Relaxed point defects in OAl2C7Si6 (Pmc21)

Each is one defect in a periodic cell, named by the atoms that it adds and removes. Nearby atoms may have rearranged, and its site needn't be the most stable one. Unless it was free, the lattice is the bulk crystal's, which may come from another functional.

One C vacancy (Al24C83O12Si72, charge -4), loosely relaxed in r2SCAN:
191
Lattice="0 0 -10.1225 9.3305 0 -5.0613 0 -21.3961 0" pbc="T T T"
C 9.327 -9.815 -15.171
C 9.307 -4.552 -15.169
Al 8.212 -1.917 -13.493
Al 6.221 -20.457 -13.289
Al 9.3 -20.458 -13.264
Si 7.761 -17.773 -13.264
Si 6.215 -15.125 -13.26
Si 7.777 -12.476 -13.265
Si 6.218 -9.821 -13.269
Si 9.328 -9.82 -13.267
Si 7.769 -7.17 -13.27
Si 6.234 -4.485 -13.277
Si 9.326 -4.535 -13.262
C 7.748 -19.504 -12.722
O 6.123 -0.785 -12.685
C 6.211 -16.871 -12.624
C 4.659 -14.236 -12.635
C 7.778 -14.24 -12.636
C 6.218 -11.598 -12.64
C 7.77 -8.957 -12.641
C 4.666 -8.947 -12.644
C 6.225 -6.296 -12.647
C 9.321 -6.334 -12.641
C 4.668 -3.697 -12.637
C 7.79 -3.654 -12.63
O 8.886 -0.601 -12.438
Al 1.554 -19.671 -10.77
Al 4.672 -19.545 -10.777
Al 7.773 -19.536 -10.803
Si 4.648 -3.6 -10.778
Al 6.196 -0.974 -10.828
Si 3.104 -16.913 -10.721
Si 6.222 -16.881 -10.725
Si 1.555 -14.244 -10.73
Si 4.662 -14.243 -10.731
Si 7.778 -14.237 -10.733
Si 3.109 -11.584 -10.735
Si 6.221 -11.586 -10.737
Si 1.554 -8.931 -10.738
Si 4.669 -8.931 -10.74
Si 7.774 -8.92 -10.738
Si 3.115 -6.286 -10.743
Si 6.217 -6.254 -10.743
Si 9.328 -6.254 -10.742
Si 1.552 -3.643 -10.735
Si 7.763 -3.568 -10.735
Al 9.26 -0.956 -10.736
Al 2.798 -1.016 -10.597
C 4.566 -1.795 -10.359
O 6.231 -20.524 -10.173
O 3.196 -20.454 -10.111
O 9.316 -20.493 -10.14
C 1.556 -17.78 -10.086
C 4.678 -17.712 -10.084
C 7.775 -17.721 -10.075
C 0.004 -15.108 -10.103
C 3.107 -15.108 -10.103
C 6.224 -15.089 -10.101
C 1.555 -12.459 -10.106
C 4.664 -12.459 -10.108
C 7.778 -12.455 -10.108
C 3.111 -9.815 -10.11
C 6.223 -9.817 -10.111
C 1.554 -7.175 -10.112
C 4.674 -7.177 -10.113
C 7.772 -7.155 -10.111
C 3.13 -4.551 -10.108
C 6.207 -4.494 -10.117
C 9.328 -4.49 -10.113
C 7.712 -1.835 -10.117
Al 1.551 -2.118 -8.693
Al 4.194 -1.928 -8.444
Al 3.146 -20.459 -8.201
Al 6.225 -20.455 -8.226
Al 9.325 -20.468 -8.216
Si 1.556 -17.828 -8.197
Si 4.682 -17.772 -8.203
Si 7.779 -17.796 -8.192
Si 0.005 -15.139 -8.199
Si 3.106 -15.139 -8.199
Si 6.226 -15.125 -8.198
Si 1.555 -12.475 -8.202
Si 4.663 -12.475 -8.204
Si 7.779 -12.474 -8.203
Si 3.111 -9.819 -8.206
Si 6.221 -9.821 -8.207
Si 9.33 -9.814 -8.206
Si 1.554 -7.17 -8.207
Si 4.67 -7.169 -8.209
Si 7.77 -7.152 -8.209
Si 3.11 -4.536 -8.2
Si 6.203 -4.48 -8.215
Si 9.327 -4.502 -8.214
Al 7.75 -1.833 -8.196
O 9.323 -0.857 -7.796
C 4.697 -19.502 -7.663
C 1.557 -19.591 -7.627
C 7.781 -19.554 -7.649
C 0.004 -16.893 -7.566
C 3.108 -16.893 -7.565
C 6.231 -16.87 -7.563
C 1.556 -14.238 -7.572
C 4.663 -14.239 -7.575
C 7.782 -14.236 -7.574
C 0 -11.595 -7.576
C 3.11 -11.594 -7.576
C 6.222 -11.597 -7.579
C 1.554 -8.957 -7.58
C 4.669 -8.956 -7.58
C 7.773 -8.947 -7.582
C 3.117 -6.334 -7.579
C 6.214 -6.293 -7.587
C 1.553 -3.776 -7.55
C 4.647 -3.653 -7.568
C 7.772 -3.693 -7.575
O 6.34 -0.773 -7.618
O 3.568 -0.599 -7.376
Al 6.246 -0.973 -5.771
Al 1.557 -19.561 -5.706
Al 4.671 -19.536 -5.744
Al 7.772 -19.543 -5.716
Si 0.002 -16.896 -5.663
Si 3.11 -16.896 -5.663
Si 6.22 -16.881 -5.664
Si 1.555 -14.239 -5.669
Si 4.663 -14.237 -5.672
Si 7.779 -14.242 -5.67
Si 0 -11.579 -5.673
Si 3.109 -11.579 -5.673
Si 6.219 -11.586 -5.675
Si 1.554 -8.918 -5.678
Si 4.665 -8.921 -5.677
Si 7.77 -8.931 -5.678
Si 3.111 -6.253 -5.68
Si 6.222 -6.254 -5.682
Si 9.323 -6.286 -5.682
Si 1.554 -3.576 -5.702
Si 4.676 -3.567 -5.674
Si 7.79 -3.598 -5.714
Al 3.184 -0.958 -5.677
C 7.871 -1.795 -5.291
C 1.556 -1.79 -5.173
O 3.128 -20.493 -5.08
O 6.212 -20.523 -5.112
C 1.554 -7.155 -5.051
C 4.667 -7.156 -5.051
C 7.764 -7.178 -5.052
C 3.111 -4.489 -5.051
C 6.232 -4.495 -5.055
C 4.732 -1.835 -5.053
O 9.247 -20.447 -5.047
C 1.556 -17.732 -5.014
C 4.668 -17.721 -5.013
C 7.764 -17.711 -5.023
C 0.001 -15.1 -5.041
C 3.11 -15.1 -5.041
C 6.218 -15.089 -5.04
C 1.555 -12.454 -5.045
C 4.662 -12.456 -5.047
C 7.776 -12.459 -5.046
C -0.001 -9.807 -5.048
C 3.109 -9.806 -5.049
C 6.217 -9.817 -5.049
Al 3.119 -20.467 -3.157
Si 3.112 -4.504 -3.153
Al 1.557 -1.812 -3.207
Si 1.556 -17.812 -3.129
Si 4.664 -17.798 -3.13
Si 0.004 -15.139 -3.136
Si 3.107 -15.139 -3.136
Si 1.555 -12.473 -3.141
Si 4.661 -12.474 -3.143
Si 3.11 -9.814 -3.145
Si 1.554 -7.159 -3.149
Si 4.669 -7.153 -3.148
Al 4.695 -1.836 -3.131
O 3.121 -0.856 -2.732
C 1.557 -19.579 -2.594
C 4.665 -19.558 -2.587
C 0.007 -16.894 -2.5
C 3.106 -16.896 -2.5
C 1.556 -14.239 -2.511
C 0 -11.591 -2.516
C 3.109 -11.591 -2.516
C 1.554 -8.948 -2.52
C 0.001 -6.306 -2.524
C 3.108 -6.307 -2.524
C 1.555 -3.665 -2.517
Si 0.007 -16.913 -0.598
Si 0 -11.585 -0.612
Al 0.313 -1.027 -0.467

One C vacancy (Al24C83O12Si72, charge +2), loosely relaxed in r2SCAN:
191
Lattice="0 0 -10.1225 9.3305 0 -5.0613 0 -21.3961 0" pbc="T T T"
C 9.329 -9.805 -15.166
Al 7.802 -1.857 -13.376
Al 6.223 -20.441 -13.329
Si 7.775 -12.475 -13.252
Si 6.22 -9.826 -13.262
Si 9.329 -9.826 -13.263
Si 7.773 -7.177 -13.268
Si 6.23 -4.516 -13.276
Si 9.321 -4.527 -13.272
Si 7.774 -17.785 -13.249
Si 6.22 -15.128 -13.243
C 7.773 -19.605 -12.72
C 6.223 -6.283 -12.651
O 6.228 -0.878 -12.735
O 9.31 -0.843 -12.7
C 6.22 -16.916 -12.607
C 9.329 -16.914 -12.607
C 7.775 -14.251 -12.617
C 4.666 -14.249 -12.617
C 6.22 -11.593 -12.626
C 4.665 -8.938 -12.639
C 7.774 -8.939 -12.639
C 4.671 -3.656 -12.639
C 7.785 -3.643 -12.64
Si 1.554 -3.884 -10.854
Al 1.555 -19.498 -10.802
Al 4.654 -19.522 -10.802
Al 7.751 -19.502 -10.808
Si 3.112 -6.321 -10.759
Si 4.651 -3.597 -10.772
Si 7.751 -3.595 -10.757
Al 2.917 -0.924 -10.846
Al 6.136 -0.931 -10.808
Si 3.111 -16.875 -10.706
Si 6.217 -16.877 -10.706
Si 9.328 -16.875 -10.706
Si 1.555 -14.234 -10.716
Si 4.666 -14.233 -10.715
Si 7.774 -14.233 -10.715
Si 3.111 -11.59 -10.725
Si 6.22 -11.588 -10.724
Si 1.555 -8.951 -10.74
Si 4.667 -8.941 -10.738
Si 7.773 -8.935 -10.737
Si 6.217 -6.268 -10.749
Si 9.323 -6.288 -10.749
Al 9.218 -0.865 -10.748
C 4.51 -1.782 -10.252
O 3.084 -20.535 -10.174
O 6.198 -20.544 -10.182
O 9.322 -20.519 -10.167
C 7.703 -1.796 -10.2
C 1.556 -17.731 -10.06
C 4.662 -17.744 -10.065
C 7.772 -17.737 -10.062
C -0.001 -15.106 -10.085
C 3.111 -15.106 -10.085
C 6.219 -15.107 -10.084
C 1.555 -12.457 -10.094
C 4.666 -12.457 -10.093
C 7.776 -12.457 -10.092
C 3.112 -9.804 -10.105
C 6.221 -9.802 -10.103
C 9.329 -9.801 -10.105
C 1.555 -7.157 -10.117
C 4.668 -7.145 -10.111
C 7.769 -7.142 -10.114
C 0.001 -4.489 -10.117
C 3.109 -4.488 -10.115
C 6.2 -4.472 -10.118
C 9.314 -4.483 -10.118
Al 0.001 -20.413 -8.272
Al 3.11 -20.413 -8.271
Al 6.217 -20.44 -8.268
Al 4.64 -1.857 -8.315
Al 7.759 -1.858 -8.275
Si 1.555 -17.78 -8.185
Si 4.667 -17.784 -8.188
Si 7.774 -17.787 -8.185
Si -0.001 -15.126 -8.183
Si 3.111 -15.126 -8.183
Si 6.221 -15.128 -8.182
Si 9.329 -15.126 -8.183
Si 1.555 -12.473 -8.192
Si 4.666 -12.475 -8.191
Si 7.775 -12.474 -8.191
Si 3.111 -9.826 -8.202
Si 6.22 -9.826 -8.201
Si 9.329 -9.826 -8.204
Si 1.555 -7.178 -8.209
Si 4.667 -7.176 -8.207
Si 7.766 -7.176 -8.214
Si 3.119 -4.527 -8.209
Si 6.21 -4.515 -8.215
Si 9.292 -4.529 -8.226
C 1.555 -19.604 -7.65
C 4.668 -19.604 -7.658
C 7.771 -19.612 -7.656
O 6.214 -0.877 -7.674
C 4.666 -14.251 -7.556
C 1.555 -14.25 -7.558
C 7.775 -14.249 -7.556
C -0.001 -11.593 -7.566
C 3.111 -11.593 -7.566
C 6.22 -11.593 -7.565
C 1.555 -8.939 -7.58
C 4.666 -8.939 -7.578
C 7.775 -8.938 -7.577
C -0.001 -6.288 -7.591
C 3.111 -6.288 -7.59
C 6.217 -6.283 -7.589
C 1.555 -3.695 -7.599
C 7.769 -3.655 -7.578
C 4.656 -3.642 -7.578
O 3.133 -0.842 -7.638
C 3.112 -16.914 -7.546
C 6.221 -16.916 -7.545
C 9.329 -16.914 -7.546
Al 1.556 -1.81 -7.48
Al 1.556 -19.498 -5.742
Al 4.691 -19.502 -5.746
Al 7.787 -19.522 -5.741
Si 1.555 -14.233 -5.655
Si 4.666 -14.233 -5.654
Si 7.775 -14.233 -5.653
Si -0.001 -11.587 -5.664
Si 3.11 -11.587 -5.664
Si 6.22 -11.588 -5.663
Si 9.329 -11.59 -5.663
Si 1.555 -8.94 -5.678
Si 4.667 -8.935 -5.676
Si 7.773 -8.942 -5.677
Si 3.117 -6.288 -5.687
Si 6.224 -6.268 -5.688
Si 9.327 -6.322 -5.698
Si 1.554 -3.696 -5.694
Si 4.69 -3.595 -5.695
Si 7.788 -3.597 -5.711
Al 3.224 -0.865 -5.686
Al 6.305 -0.929 -5.747
Si 3.113 -16.875 -5.645
Si 6.224 -16.877 -5.644
C 1.555 -1.779 -5.359
C 7.93 -1.782 -5.191
O 3.12 -20.519 -5.107
O 6.244 -20.544 -5.121
C 1.555 -7.144 -5.059
C 4.671 -7.142 -5.054
C 7.773 -7.145 -5.05
C 3.126 -4.482 -5.056
C 6.24 -4.472 -5.056
C 4.739 -1.796 -5.136
C 1.556 -17.733 -4.999
C 4.669 -17.737 -5
C 7.779 -17.744 -5.004
C 0 -15.106 -5.024
C 3.111 -15.106 -5.024
C 6.222 -15.108 -5.023
C 1.555 -12.456 -5.033
C 4.665 -12.457 -5.031
C 7.774 -12.457 -5.031
C 3.111 -9.801 -5.044
C 6.22 -9.802 -5.042
Al 1.554 -1.858 -3.362
Al 0.001 -20.415 -3.199
Al 3.109 -20.416 -3.199
Si 1.555 -7.18 -3.16
Si 4.674 -7.176 -3.153
Si 3.148 -4.529 -3.164
Al 4.682 -1.858 -3.213
Si 1.555 -17.776 -3.124
Si 4.667 -17.787 -3.124
Si 3.112 -15.125 -3.122
Si 1.555 -12.474 -3.131
Si 4.665 -12.474 -3.13
Si 3.111 -9.826 -3.143
O 0.048 -0.886 -2.689
O 3.062 -0.887 -2.691
C 1.555 -19.597 -2.594
C 4.67 -19.612 -2.595
C 3.112 -16.914 -2.485
C 1.555 -14.25 -2.496
C 0 -11.593 -2.504
C 3.11 -11.592 -2.504
C 1.555 -8.939 -2.519
C 0.001 -6.289 -2.531
C 3.108 -6.289 -2.531
C 1.554 -3.633 -2.546
Al 0.194 -0.925 -0.723
Si 0 -16.875 -0.583
O 0.027 -20.534 -0.053

One C vacancy (Al24C83O12Si72, charge -2), loosely relaxed in r2SCAN:
191
Lattice="0 0 -10.1225 9.3305 0 -5.0613 0 -21.3961 0" pbc="T T T"
Al 6.229 -20.449 -13.324
Si 7.777 -17.814 -13.27
Si 6.222 -15.139 -13.263
Si 7.777 -12.477 -13.264
Si 6.221 -9.814 -13.262
Si 7.778 -7.153 -13.258
Si 6.22 -4.503 -13.253
Al 7.803 -1.85 -13.311
C 7.79 -19.603 -12.734
O 6.208 -0.865 -12.716
C 6.223 -16.909 -12.632
C 4.666 -14.249 -12.637
C 7.778 -14.249 -12.637
C 6.222 -11.593 -12.637
C 4.666 -8.94 -12.635
C 7.777 -8.937 -12.634
C 6.22 -6.289 -12.631
C 4.665 -3.657 -12.61
C 7.77 -3.66 -12.615
O 9.233 -0.853 -12.613
Al 1.555 -19.64 -10.822
Al 4.657 -19.53 -10.813
Al 7.773 -19.549 -10.816
Al 6.096 -0.961 -10.788
Al 9.3 -0.966 -10.75
Si 3.103 -16.911 -10.727
Si 6.221 -16.89 -10.73
Si 1.555 -14.246 -10.733
Si 4.664 -14.245 -10.732
Si 7.777 -14.239 -10.733
Si 3.111 -11.585 -10.732
Si 6.221 -11.584 -10.732
Si 1.555 -8.926 -10.73
Si 4.667 -8.925 -10.731
Si 7.775 -8.917 -10.731
Si 3.108 -6.269 -10.727
Si 6.211 -6.253 -10.726
Si 1.557 -3.59 -10.739
Si 4.62 -3.586 -10.729
Si 7.75 -3.59 -10.739
Al 2.737 -0.975 -10.716
O 6.202 -20.542 -10.191
O 9.307 -20.53 -10.183
O 3.181 -20.446 -10.171
C 4.463 -1.776 -10.193
C 7.683 -1.803 -10.212
C 1.555 -17.784 -10.1
C 4.674 -17.731 -10.089
C 7.774 -17.743 -10.091
C 0.003 -15.116 -10.107
C 3.108 -15.116 -10.107
C 6.224 -15.104 -10.106
C 1.555 -12.462 -10.107
C 4.666 -12.462 -10.106
C 7.777 -12.458 -10.106
C -0.001 -9.81 -10.105
C 3.111 -9.81 -10.105
C 6.222 -9.807 -10.104
C 1.555 -7.159 -10.1
C 4.666 -7.157 -10.1
C 7.773 -7.142 -10.101
C 0.002 -4.512 -10.089
C 3.109 -4.515 -10.089
C 6.198 -4.476 -10.095
C 9.322 -4.47 -10.105
Al 1.558 -1.803 -8.413
Al 0.022 -20.497 -8.281
Al 3.086 -20.5 -8.28
Al 9.313 -20.463 -8.255
Al 6.21 -20.45 -8.263
Al 7.768 -1.86 -8.291
Si 1.555 -17.83 -8.21
Si 4.663 -17.814 -8.209
Si 7.771 -17.801 -8.209
Si 0.002 -15.146 -8.203
Si 3.109 -15.146 -8.203
Si 6.219 -15.139 -8.202
Si 1.555 -12.477 -8.203
Si 4.664 -12.477 -8.202
Si 7.776 -12.476 -8.202
Si 0.001 -9.814 -8.201
Si 3.109 -9.814 -8.2
Si 6.22 -9.814 -8.2
Si 1.555 -7.154 -8.196
Si 4.663 -7.153 -8.196
Si 7.775 -7.155 -8.197
Si 0.007 -4.492 -8.19
Si 3.104 -4.492 -8.19
Si 6.221 -4.503 -8.191
Al 4.637 -1.849 -8.249
O 9.225 -0.849 -7.769
C 4.65 -19.602 -7.674
C 7.761 -19.581 -7.68
O 6.234 -0.866 -7.654
C 1.554 -19.602 -7.644
C 0.002 -16.916 -7.574
C 3.108 -16.916 -7.574
C 6.217 -16.908 -7.57
C 1.555 -14.25 -7.576
C 4.663 -14.249 -7.576
C 7.776 -14.249 -7.575
C 0.001 -11.592 -7.575
C 3.11 -11.592 -7.575
C 6.22 -11.593 -7.575
C 1.555 -8.938 -7.572
C 4.664 -8.938 -7.573
C 7.775 -8.94 -7.574
C 0.004 -6.283 -7.568
C 3.107 -6.283 -7.568
C 6.221 -6.289 -7.569
C 9.328 -6.292 -7.57
C 4.672 -3.66 -7.553
C 1.555 -3.606 -7.557
C 7.777 -3.656 -7.55
O 3.218 -0.85 -7.543
Al 4.667 -19.549 -5.755
Al 7.781 -19.528 -5.753
Al 1.556 -19.554 -5.73
Si 0.001 -16.898 -5.673
Si 3.109 -16.898 -5.672
Si 6.219 -16.889 -5.668
Si 1.555 -14.242 -5.672
Si 4.663 -14.239 -5.672
Si 7.777 -14.245 -5.671
Si 0.001 -11.58 -5.672
Si 3.11 -11.58 -5.671
Si 6.22 -11.583 -5.671
Si 1.555 -8.916 -5.669
Si 4.666 -8.917 -5.67
Si 7.774 -8.924 -5.669
Si 6.23 -6.253 -5.665
Si 0 -6.246 -5.666
Si 3.11 -6.246 -5.666
Si 1.555 -3.551 -5.663
Si 4.691 -3.59 -5.677
Si 7.821 -3.586 -5.668
Al 3.143 -0.966 -5.684
Al 6.342 -0.961 -5.725
O 3.134 -20.529 -5.122
O 6.238 -20.542 -5.129
O 9.256 -20.446 -5.111
C 1.555 -1.778 -5.066
C 4.758 -1.805 -5.146
C 7.977 -1.775 -5.131
C 1.555 -17.74 -5.03
C 4.667 -17.742 -5.03
C 7.766 -17.731 -5.027
C 0 -15.11 -5.045
C 3.11 -15.11 -5.045
C 6.218 -15.104 -5.044
C 1.555 -12.458 -5.046
C 4.664 -12.457 -5.044
C 7.776 -12.462 -5.045
C 0 -9.802 -5.043
C 3.11 -9.802 -5.043
C 6.219 -9.806 -5.043
C 7.776 -7.156 -5.039
C 1.555 -7.141 -5.038
C 4.668 -7.142 -5.04
C 3.119 -4.469 -5.043
C 6.243 -4.476 -5.034
Al 3.126 -20.466 -3.191
Si 1.555 -17.808 -3.15
Al 4.67 -1.861 -3.226
Si 4.668 -17.802 -3.148
Si 0 -15.142 -3.14
Si 3.111 -15.142 -3.14
Si 1.555 -12.476 -3.142
Si 4.665 -12.476 -3.141
Si 0 -9.814 -3.139
Si 3.11 -9.814 -3.139
Si 1.555 -7.154 -3.135
Si 4.666 -7.156 -3.136
Si 0.005 -4.504 -3.139
Si 3.107 -4.504 -3.139
Al 1.557 -1.805 -3.086
O 3.215 -0.849 -2.716
C 1.555 -19.593 -2.643
C 4.679 -19.581 -2.618
C -0.001 -16.912 -2.509
C 3.11 -16.912 -2.509
C 1.556 -14.249 -2.515
C 0.001 -11.593 -2.514
C 3.11 -11.593 -2.514
C 1.555 -8.94 -2.511
C 3.113 -6.293 -2.509
C 1.556 -3.687 -2.516
Si 0.007 -16.911 -0.605
Si 0 -11.585 -0.61
Si 0.004 -6.267 -0.605
Al 0.352 -0.962 -0.624

One C vacancy (Al24C83O12Si72, charge -3, atomic moments summing to 0.4 μB), loosely relaxed in r2SCAN:
191
Lattice="0 0 -10.1225 9.3305 0 -5.0613 0 -21.3961 0" pbc="T T T"
C 9.329 -9.812 -15.167
C 9.316 -4.53 -15.16
Al 7.873 -1.843 -13.375
Al 6.232 -20.451 -13.317
Si 7.772 -17.798 -13.269
Si 6.22 -15.134 -13.262
Si 7.777 -12.476 -13.263
Si 6.22 -9.817 -13.264
Si 7.775 -7.159 -13.263
Si 6.223 -4.498 -13.263
Si 9.328 -4.497 -13.259
C 7.777 -19.559 -12.737
O 6.22 -0.854 -12.729
C 6.22 -16.894 -12.631
C 4.663 -14.245 -12.635
C 7.778 -14.246 -12.636
C 6.22 -11.595 -12.636
C 4.666 -8.943 -12.638
C 7.774 -8.944 -12.636
C 6.222 -6.293 -12.637
C 9.326 -6.296 -12.635
C 4.665 -3.678 -12.62
C 7.77 -3.65 -12.621
O 9.045 -0.729 -12.527
Al 1.557 -19.655 -10.796
Al 4.662 -19.541 -10.795
Al 7.779 -19.542 -10.817
Al 6.166 -0.964 -10.812
Al 9.288 -0.963 -10.752
Si 3.104 -16.913 -10.725
Si 6.222 -16.887 -10.73
Si 1.555 -14.246 -10.731
Si 4.663 -14.245 -10.731
Si 7.778 -14.239 -10.732
Si 3.109 -11.585 -10.732
Si 6.221 -11.584 -10.732
Si 1.554 -8.927 -10.734
Si 4.666 -8.927 -10.733
Si 7.774 -8.918 -10.733
Si 3.111 -6.274 -10.735
Si 6.213 -6.254 -10.733
Si 9.329 -6.247 -10.734
Si 1.554 -3.611 -10.724
Si 4.637 -3.589 -10.749
Si 7.757 -3.579 -10.735
Al 2.78 -1.001 -10.649
C 4.542 -1.78 -10.28
O 6.221 -20.535 -10.189
O 9.311 -20.512 -10.161
C 7.707 -1.819 -10.162
O 3.185 -20.452 -10.144
C 1.556 -17.784 -10.094
C 4.676 -17.724 -10.09
C 7.774 -17.735 -10.085
C 0.003 -15.114 -10.105
C 3.107 -15.114 -10.105
C 6.224 -15.099 -10.104
C 1.555 -12.462 -10.106
C 4.664 -12.461 -10.106
C 7.778 -12.457 -10.105
C 3.11 -9.812 -10.106
C 6.221 -9.811 -10.106
C 1.554 -7.165 -10.106
C 4.668 -7.166 -10.105
C 7.772 -7.147 -10.106
C 3.123 -4.53 -10.098
C 6.205 -4.485 -10.103
C 9.328 -4.476 -10.107
Al 1.548 -1.997 -8.653
Al 6.209 -20.452 -8.253
Al 4.55 -1.846 -8.319
Al 0.006 -20.498 -8.242
Al 3.108 -20.498 -8.238
Al 9.317 -20.469 -8.238
Si 1.556 -17.832 -8.204
Si 4.67 -17.796 -8.209
Si 7.773 -17.804 -8.202
Si 0.003 -15.144 -8.201
Si 3.107 -15.144 -8.201
Si 6.222 -15.133 -8.201
Si 1.555 -12.476 -8.202
Si 4.663 -12.476 -8.202
Si 7.776 -12.475 -8.201
Si 0 -9.815 -8.202
Si 3.109 -9.815 -8.201
Si 6.219 -9.817 -8.202
Si 9.329 -9.814 -8.202
Si 1.554 -7.153 -8.202
Si 4.664 -7.158 -8.201
Si 7.772 -7.154 -8.202
Si 3.109 -4.495 -8.196
Si 6.215 -4.495 -8.2
Al 7.761 -1.853 -8.246
O 9.256 -0.851 -7.767
C 4.667 -19.554 -7.677
C 7.765 -19.578 -7.665
O 6.23 -0.851 -7.667
C 1.556 -19.597 -7.636
C 0.003 -16.907 -7.57
C 3.108 -16.906 -7.57
C 6.223 -16.893 -7.569
C 1.555 -14.245 -7.574
C 4.663 -14.246 -7.575
C 7.778 -14.244 -7.574
C 0 -11.592 -7.575
C 3.109 -11.592 -7.575
C 6.22 -11.595 -7.575
C 1.554 -8.94 -7.575
C 4.665 -8.944 -7.575
C 7.773 -8.943 -7.577
C 3.112 -6.295 -7.574
C 6.217 -6.292 -7.576
C 9.329 -6.297 -7.578
C 1.552 -3.669 -7.555
C 7.775 -3.675 -7.558
C 4.668 -3.649 -7.559
O 3.42 -0.715 -7.449
Al 4.663 -19.541 -5.758
Al 6.276 -0.966 -5.753
Al 1.557 -19.559 -5.72
Al 7.78 -19.54 -5.736
Si 0.003 -16.898 -5.669
Si 3.109 -16.898 -5.669
Si 6.22 -16.887 -5.668
Si 1.555 -14.241 -5.67
Si 4.663 -14.239 -5.67
Si 7.778 -14.244 -5.67
Si 0 -11.579 -5.671
Si 3.109 -11.579 -5.671
Si 6.218 -11.585 -5.671
Si 1.554 -8.915 -5.672
Si 4.665 -8.918 -5.672
Si 7.773 -8.927 -5.672
Si 6.227 -6.254 -5.672
Si 9.328 -6.274 -5.673
Si 3.11 -6.246 -5.673
Si 1.554 -3.551 -5.68
Si 4.683 -3.579 -5.672
Si 7.803 -3.588 -5.686
Al 3.159 -0.962 -5.684
C 7.899 -1.779 -5.211
O 3.133 -20.509 -5.099
O 6.221 -20.534 -5.128
O 9.258 -20.452 -5.086
C 1.556 -1.778 -5.096
C 4.738 -1.822 -5.094
C 1.556 -17.738 -5.022
C 4.668 -17.735 -5.023
C 7.766 -17.725 -5.028
C 0.001 -15.107 -5.042
C 3.11 -15.107 -5.042
C 6.218 -15.099 -5.043
C 1.555 -12.457 -5.044
C 4.662 -12.457 -5.044
C 7.776 -12.46 -5.044
C 0 -9.803 -5.045
C 3.109 -9.803 -5.044
C 6.218 -9.811 -5.045
C 7.771 -7.166 -5.044
C 1.554 -7.146 -5.045
C 4.667 -7.147 -5.045
C 3.112 -4.477 -5.046
C 6.235 -4.486 -5.042
Al 3.125 -20.469 -3.177
Al 4.679 -1.855 -3.18
Si 1.556 -17.814 -3.14
Si 4.669 -17.805 -3.14
Si 0.001 -15.143 -3.137
Si 3.11 -15.144 -3.137
Si 1.555 -12.477 -3.14
Si 4.663 -12.476 -3.14
Si 3.11 -9.814 -3.141
Si 1.554 -7.155 -3.141
Si 4.667 -7.154 -3.141
Si 0.002 -4.5 -3.142
Si 3.107 -4.502 -3.142
Al 1.558 -1.799 -3.12
O 3.186 -0.851 -2.717
C 1.556 -19.592 -2.62
C 4.678 -19.579 -2.602
C 0.002 -16.909 -2.506
C 3.109 -16.909 -2.506
C 1.555 -14.248 -2.513
C 0 -11.592 -2.514
C 3.109 -11.593 -2.514
C 1.554 -8.943 -2.516
C 3.11 -6.298 -2.517
C 1.555 -3.673 -2.505
Si 0.008 -16.914 -0.602
Si 0 -11.585 -0.61
Al 0.322 -0.996 -0.549
